Relaxed point defects in C5Be8Mg2 (I4/mmm)

Each is one defect in a periodic cell, named by the atoms that it adds and removes. Nearby atoms may have rearranged, and its site needn't be the most stable one. Unless it was free, the lattice is the bulk crystal's, which may come from another functional.

Be in place of one C atom (Be65C39Mg16, charge -2), loosely relaxed in r2SCAN:
120
Lattice="6.2125 -6.2125 0 6.2125 6.2125 0 4.6594 1.5531 11.881" pbc="T T T"
C 6.213 6.211 0.001
Be 6.213 -4.656 1.101
Be 4.653 -3.109 1.07
Be 7.77 -3.109 1.071
Be 3.103 -1.559 1.072
Be 6.214 -1.559 1.079
Be 9.32 -1.559 1.074
Be 1.556 -0.001 1.091
Be 4.655 -0.002 1.074
Be 7.768 -0.001 1.073
Be 10.868 -0.001 1.094
Be 3.104 1.559 1.074
Be 6.213 1.559 1.078
Be 9.32 1.559 1.074
Be 4.654 3.111 1.069
Be 7.77 3.11 1.068
Be 6.213 4.656 1.098
C 7.788 -4.638 2.11
C 4.663 -1.552 2.121
C 7.762 -1.552 2.123
C 10.849 -1.576 2.11
C 4.663 1.55 2.12
C 7.761 1.551 2.121
C 10.849 1.576 2.109
C 7.787 4.636 2.11
Be 7.755 -3.101 3.239
Be 6.212 -1.536 3.238
Be 9.309 -1.544 3.232
Be 4.677 -0.001 3.242
Be 7.747 0 3.241
Be 3.114 1.543 3.231
Be 6.212 1.535 3.237
Be 9.309 1.544 3.231
Be 4.67 3.1 3.238
Be 7.752 3.1 3.238
Be 10.883 3.112 3.241
Be 9.326 4.669 3.23
Be 10.846 0.001 3.266
Be 12.424 1.568 3.262
Be 6.211 4.644 3.261
Be 7.791 6.212 3.264
C 9.319 -3.108 4.329
C 6.214 -3.023 4.302
C 3.193 -0.001 4.29
C 6.212 -0.002 4.316
C 9.232 -0.001 4.29
C 6.21 3.022 4.3
C 9.317 3.106 4.327
Be 12.424 -0.001 4.487
Mg 7.773 -4.659 5.109
Mg 10.865 -1.556 5.108
Mg 4.663 -1.549 5.076
Mg 7.762 -1.546 5.076
Mg 4.666 1.545 5.076
Mg 7.759 1.547 5.076
Mg 10.863 1.557 5.109
Mg 7.772 4.656 5.108
Mg 9.318 -3.109 6.797
Mg 6.212 0.002 6.785
Mg 9.354 0 6.772
Mg 12.425 -0.002 6.797
Mg 6.213 3.136 6.773
Mg 9.32 3.105 6.794
Mg 12.423 3.074 6.771
Mg 9.287 6.213 6.772
C 7.765 -1.553 7.549
C 4.659 1.553 7.549
C 7.766 1.552 7.549
C 10.872 4.661 7.548
C 10.85 -1.578 7.601
C 10.851 1.575 7.599
C 13.998 1.574 7.601
C 7.788 4.637 7.601
Be 9.316 -4.655 8.645
Be 7.771 -3.11 8.648
Be 6.212 -1.559 8.621
Be 9.321 -1.561 8.642
Be 12.424 -1.562 8.639
Be 4.656 0 8.63
Be 7.77 -0.001 8.627
Be 10.866 -0.002 8.646
Be 13.984 -0.001 8.647
Be 6.212 1.555 8.623
Be 9.322 1.558 8.641
Be 12.424 1.559 8.639
Be 7.772 3.107 8.648
Be 10.867 3.103 8.647
Be 9.317 4.653 8.641
Be 10.867 -3.107 8.652
C 9.319 -3.11 9.75
C 6.211 0.001 9.722
C 9.312 -0.001 9.734
C 12.423 -0.001 9.731
C 6.211 3.097 9.737
C 9.319 3.104 9.747
C 12.424 3.113 9.735
C 9.327 6.213 9.736
Be 10.87 -3.108 10.81
Be 9.319 -1.556 10.804
Be 12.425 -1.557 10.801
Be 7.764 -0.001 10.789
Be 10.87 -0.001 10.799
Be 13.98 -0.001 10.795
Be 6.212 1.552 10.806
Be 9.319 1.553 10.807
Be 12.425 1.553 10.803
Be 15.531 1.553 10.815
Be 7.765 3.105 10.798
Be 10.87 3.105 10.801
Be 13.979 3.105 10.798
Be 9.319 4.659 10.802
Be 12.425 4.66 10.795
Be 10.872 6.212 10.801
C 7.764 -1.552 11.856
C 10.874 -1.552 11.869
C 7.765 1.552 11.868
C 10.873 1.551 11.87
C 13.975 1.551 11.869
C 7.764 4.66 11.857
C 10.873 4.66 11.867

Be in place of one C atom (Be65C39Mg16, charge -1, atomic moments summing to 0.6 μB), loosely relaxed in r2SCAN:
120
Lattice="6.2125 -6.2125 0 6.2125 6.2125 0 4.6594 1.5531 11.881" pbc="T T T"
Be 6.213 -4.656 1.082
Be 4.654 -3.108 1.07
Be 7.77 -3.108 1.07
Be 3.105 -1.558 1.068
Be 6.214 -1.554 1.08
Be 9.318 -1.557 1.071
Be 1.554 -0.001 1.06
Be 4.653 -0.001 1.07
Be 7.77 -0.001 1.071
Be 10.871 -0.001 1.062
Be 3.105 1.557 1.07
Be 6.213 1.554 1.079
Be 9.319 1.557 1.071
Be 4.654 3.109 1.069
Be 7.77 3.108 1.067
Be 6.213 4.655 1.079
C 7.779 -4.644 2.117
C 10.858 -1.57 2.117
C 4.655 -1.546 2.135
C 7.769 -1.546 2.137
C 4.655 1.545 2.134
C 7.769 1.544 2.135
C 10.858 1.569 2.117
C 7.78 4.642 2.116
Be 7.757 -3.087 3.242
Be 9.323 -1.556 3.237
Be 6.212 -1.532 3.246
Be 4.659 0 3.228
Be 7.765 0 3.229
Be 10.859 0 3.182
Be 6.212 1.531 3.245
Be 3.1 1.556 3.237
Be 9.323 1.556 3.237
Be 12.425 1.6 3.239
Be 4.668 3.087 3.241
Be 7.756 3.087 3.24
Be 10.88 3.126 3.242
Be 6.213 4.612 3.237
Be 9.312 4.656 3.235
Be 7.777 6.212 3.182
C 9.318 -3.107 4.329
C 6.212 -3.022 4.304
C 3.119 -0.001 4.324
C 6.212 -0.001 4.329
C 9.306 -0.001 4.325
C 6.212 3.021 4.302
C 9.318 3.105 4.328
Be 12.425 -0.001 4.476
Mg 7.759 -4.62 5.12
Mg 10.879 -1.595 5.119
Mg 4.659 -1.548 5.091
Mg 7.764 -1.547 5.092
Mg 4.66 1.546 5.091
Mg 7.763 1.546 5.091
Mg 10.878 1.592 5.12
Mg 7.759 4.618 5.118
Mg 9.319 -3.107 6.805
Mg 6.212 0 6.786
Mg 9.36 0 6.777
Mg 12.424 0 6.827
Mg 6.212 3.119 6.79
Mg 9.32 3.105 6.805
Mg 12.424 3.092 6.79
Mg 9.279 6.212 6.776
C 7.768 -1.55 7.547
C 4.656 1.55 7.545
C 7.768 1.549 7.546
C 10.869 4.662 7.546
C 10.855 -1.576 7.594
C 10.855 1.575 7.594
C 13.994 1.575 7.594
C 7.783 4.637 7.594
Be 9.315 -4.657 8.639
Be 7.771 -3.108 8.648
Be 10.867 -3.107 8.649
Be 6.212 -1.554 8.624
Be 9.323 -1.558 8.641
Be 12.424 -1.563 8.642
Be 4.653 -0.001 8.627
Be 7.772 -0.001 8.626
Be 10.867 -0.001 8.649
Be 13.984 -0.001 8.647
Be 6.212 1.551 8.623
Be 9.322 1.556 8.641
Be 12.424 1.561 8.642
Be 7.771 3.105 8.648
Be 10.867 3.105 8.65
Be 9.315 4.655 8.641
C 9.319 -3.108 9.746
C 6.211 -0.001 9.722
C 9.314 0 9.736
C 12.424 0 9.734
C 6.211 3.097 9.736
C 9.319 3.105 9.747
C 12.424 3.113 9.737
C 9.324 6.212 9.735
Be 10.87 -3.107 10.802
Be 9.319 -1.554 10.802
Be 12.425 -1.555 10.801
Be 7.764 -0.002 10.787
Be 10.871 -0.001 10.801
Be 13.979 -0.002 10.795
Be 6.212 1.551 10.793
Be 9.318 1.553 10.802
Be 12.426 1.554 10.801
Be 15.532 1.553 10.8
Be 7.765 3.105 10.796
Be 10.87 3.106 10.802
Be 13.98 3.107 10.797
Be 9.318 4.657 10.802
Be 12.425 4.658 10.794
Be 10.871 6.209 10.792
C 7.765 -1.553 11.865
C 10.873 -1.549 11.876
C 4.66 1.551 11.875
C 7.763 1.551 11.871
C 10.873 1.552 11.879
C 13.978 1.551 11.872
C 7.765 4.66 11.866
C 10.872 4.657 11.875

One C vacancy (Be128C79Mg32, charge +2), relaxed in r2SCAN:
239
Lattice="12.425 0 0 4.6594 -4.6594 -11.881 6.2125 12.425 0" pbc="T T T"
C 7.76 -1.559 -11.872
C 10.872 -1.553 -11.873
C 13.983 -1.557 -11.872
C 17.085 1.549 -11.872
C 7.766 1.554 -11.874
C 10.872 1.558 -11.875
C 13.978 1.554 -11.87
C 13.974 4.665 -11.869
C 17.085 4.66 -11.869
C 20.195 4.666 -11.871
C 17.085 7.765 -11.875
Be 7.779 -3.109 -10.809
Be 10.873 -3.103 -10.799
Be 13.963 -3.109 -10.811
Be 17.085 -3.111 -10.849
Be 6.211 -1.539 -10.809
Be 9.321 -1.547 -10.795
Be 12.423 -1.546 -10.794
Be 15.533 -1.539 -10.81
Be 7.769 0.003 -10.793
Be 10.872 0.005 -10.794
Be 13.975 0.003 -10.792
Be 17.085 0.004 -10.801
Be 9.319 1.553 -10.797
Be 12.425 1.553 -10.795
Be 15.532 1.555 -10.792
Be 18.638 1.555 -10.795
Be 10.872 3.104 -10.802
Be 13.982 3.104 -10.789
Be 17.086 3.103 -10.79
Be 20.188 3.105 -10.793
Be 9.323 4.647 -10.808
Be 12.423 4.646 -10.808
Be 15.534 4.654 -10.79
Be 18.636 4.654 -10.793
Be 10.873 6.22 -10.849
Be 13.992 6.215 -10.808
Be 17.085 6.21 -10.797
Be 20.178 6.215 -10.811
Be 12.42 7.766 -10.849
Be 15.537 7.766 -10.804
Be 18.633 7.765 -10.804
Be 21.749 7.766 -10.849
C 6.194 -3.125 -9.715
C 9.315 -3.107 -9.72
C 12.429 -3.107 -9.719
C 15.548 -3.127 -9.716
C 6.211 -0.008 -9.72
C 9.321 0.006 -9.721
C 12.424 0.006 -9.719
C 15.533 -0.008 -9.719
C 9.321 3.116 -9.721
C 12.423 3.117 -9.719
C 15.533 3.102 -9.717
C 18.636 3.103 -9.719
C 9.336 6.235 -9.716
C 12.408 6.233 -9.716
C 15.528 6.215 -9.717
C 18.642 6.215 -9.718
Be 4.659 -3.001 -8.743
Be 10.873 6.108 -8.741
Be 9.207 7.766 -8.745
Be 12.539 7.766 -8.745
Be 15.545 7.766 -8.65
Be 7.787 -3.08 -8.631
Be 10.872 -3.097 -8.627
Be 13.957 -3.081 -8.631
Be 6.236 -1.535 -8.631
Be 9.327 -1.54 -8.624
Be 12.417 -1.54 -8.624
Be 15.508 -1.534 -8.631
Be 7.773 0.01 -8.626
Be 10.871 0.011 -8.629
Be 13.97 0.01 -8.625
Be 17.085 0.007 -8.647
Be 6.215 1.55 -8.623
Be 15.53 1.55 -8.622
Be 9.318 1.559 -8.624
Be 12.427 1.559 -8.623
Be 7.758 3.098 -8.626
Be 10.871 3.102 -8.647
Be 13.986 3.099 -8.623
Be 17.085 3.097 -8.627
Be 9.296 4.643 -8.631
Be 12.448 4.643 -8.63
Be 15.54 4.648 -8.622
Be 18.63 4.648 -8.623
Be 14 6.188 -8.63
Be 17.085 6.205 -8.626
Be 20.17 6.188 -8.631
Be 18.625 7.766 -8.65
C 4.66 -1.605 -7.54
C 7.768 -1.55 -7.541
C 13.977 -1.551 -7.541
C 10.873 -1.547 -7.536
C 17.086 1.53 -7.534
C 7.766 1.554 -7.536
C 10.872 1.579 -7.535
C 13.979 1.555 -7.534
C 7.765 4.658 -7.54
C 10.873 4.713 -7.54
C 13.981 4.659 -7.539
C 17.085 4.654 -7.535
C 13.936 7.766 -7.541
C 17.085 7.766 -7.532
C 20.234 7.766 -7.539
Mg 6.219 0.005 -6.767
Mg 9.322 0.008 -6.771
Mg 12.421 0.008 -6.771
Mg 15.529 0.005 -6.767
Mg 6.208 3.1 -6.77
Mg 9.312 3.104 -6.767
Mg 12.43 3.104 -6.766
Mg 15.538 3.101 -6.77
Mg 9.285 6.179 -6.773
Mg 12.46 6.18 -6.773
Mg 15.538 6.205 -6.764
Mg 18.632 6.203 -6.765
Mg 15.536 9.326 -6.766
Mg 18.632 9.325 -6.766
Mg 9.286 9.351 -6.776
Mg 12.46 9.351 -6.774
Mg 4.66 -1.564 -5.089
Mg 7.775 -1.544 -5.085
Mg 10.87 -1.546 -5.101
Mg 13.97 -1.545 -5.092
Mg 4.661 1.549 -5.094
Mg 7.764 1.554 -5.092
Mg 10.869 1.561 -5.101
Mg 13.98 1.556 -5.098
Mg 7.755 4.65 -5.08
Mg 10.871 4.672 -5.087
Mg 13.99 4.652 -5.083
Mg 17.086 4.651 -5.091
Mg 7.771 7.764 -5.088
Mg 13.974 7.767 -5.086
Mg 17.084 7.765 -5.092
Mg 10.872 7.766 -5.002
C 3.107 -0.004 -4.345
C 6.212 -0.004 -4.34
C 9.318 0.003 -4.344
C 12.424 0.004 -4.349
C 6.212 3.103 -4.336
C 9.317 3.11 -4.341
C 12.425 3.111 -4.344
C 15.533 3.103 -4.34
C 6.212 6.211 -4.336
C 9.321 6.217 -4.332
C 12.423 6.22 -4.328
C 15.532 6.212 -4.338
C 9.323 9.314 -4.332
C 12.423 9.312 -4.333
C 15.531 9.319 -4.342
C 18.637 9.319 -4.345
Be 4.659 0 -3.252
Be 10.871 0.004 -3.264
Be 13.976 0.003 -3.26
Be 3.108 1.552 -3.254
Be 9.32 1.554 -3.254
Be 12.425 1.555 -3.263
Be 10.871 3.106 -3.254
Be 13.982 3.103 -3.25
Be 7.757 9.321 -3.251
Be 17.084 9.32 -3.254
Be 9.317 10.88 -3.251
Be 15.536 10.875 -3.251
Be 18.634 10.876 -3.261
Be 7.768 0.003 -3.249
Be 6.212 1.552 -3.248
Be 4.66 3.102 -3.247
Be 7.763 3.103 -3.244
Be 6.21 4.654 -3.241
Be 9.318 4.65 -3.242
Be 12.428 4.651 -3.245
Be 15.536 4.654 -3.244
Be 7.756 6.212 -3.243
Be 10.871 6.203 -3.222
Be 13.991 6.212 -3.242
Be 17.084 6.212 -3.246
Be 6.21 7.766 -3.25
Be 9.308 7.766 -3.222
Be 12.436 7.767 -3.222
Be 15.535 7.767 -3.247
Be 10.871 9.328 -3.223
Be 13.989 9.321 -3.243
Be 12.426 10.88 -3.246
C 4.659 1.551 -2.151
C 7.766 1.552 -2.15
C 10.872 1.555 -2.161
C 13.979 1.553 -2.161
C 13.978 4.659 -2.152
C 17.084 7.767 -2.151
C 7.767 10.871 -2.162
C 13.978 10.869 -2.153
C 17.084 10.873 -2.161
C 4.659 4.657 -2.147
C 7.768 4.66 -2.149
C 10.872 4.659 -2.149
C 7.765 7.767 -2.149
C 10.871 7.766 -2.14
C 13.98 7.768 -2.145
C 10.872 10.871 -2.149
Be 1.555 0.002 -1.109
Be 4.66 0.002 -1.086
Be 7.763 0.001 -1.087
Be 10.871 0.001 -1.11
Be 3.107 1.554 -1.089
Be 6.212 1.554 -1.082
Be 9.319 1.554 -1.09
Be 12.424 1.556 -1.11
Be 4.661 3.105 -1.08
Be 7.765 3.104 -1.078
Be 10.871 3.105 -1.087
Be 13.98 3.105 -1.087
Be 3.107 4.662 -1.079
Be 6.211 4.66 -1.077
Be 9.318 4.662 -1.077
Be 12.426 4.661 -1.083
Be 4.66 6.212 -1.079
Be 7.765 6.212 -1.076
Be 10.872 6.212 -1.068
Be 13.979 6.212 -1.075
Be 6.211 7.765 -1.084
Be 9.317 7.764 -1.069
Be 12.426 7.765 -1.068
Be 15.536 7.764 -1.077
Be 7.767 9.32 -1.086
Be 10.874 9.32 -1.069
Be 13.977 9.32 -1.078
Be 17.084 9.32 -1.089
Be 6.211 10.871 -1.109
Be 9.318 10.87 -1.087
Be 12.425 10.87 -1.079
Be 15.532 10.871 -1.088
C 3.103 0 0
C 9.323 -0.001 -0.002
C 12.425 0.001 -0.021
C 12.425 3.1 0
C 6.213 9.326 0
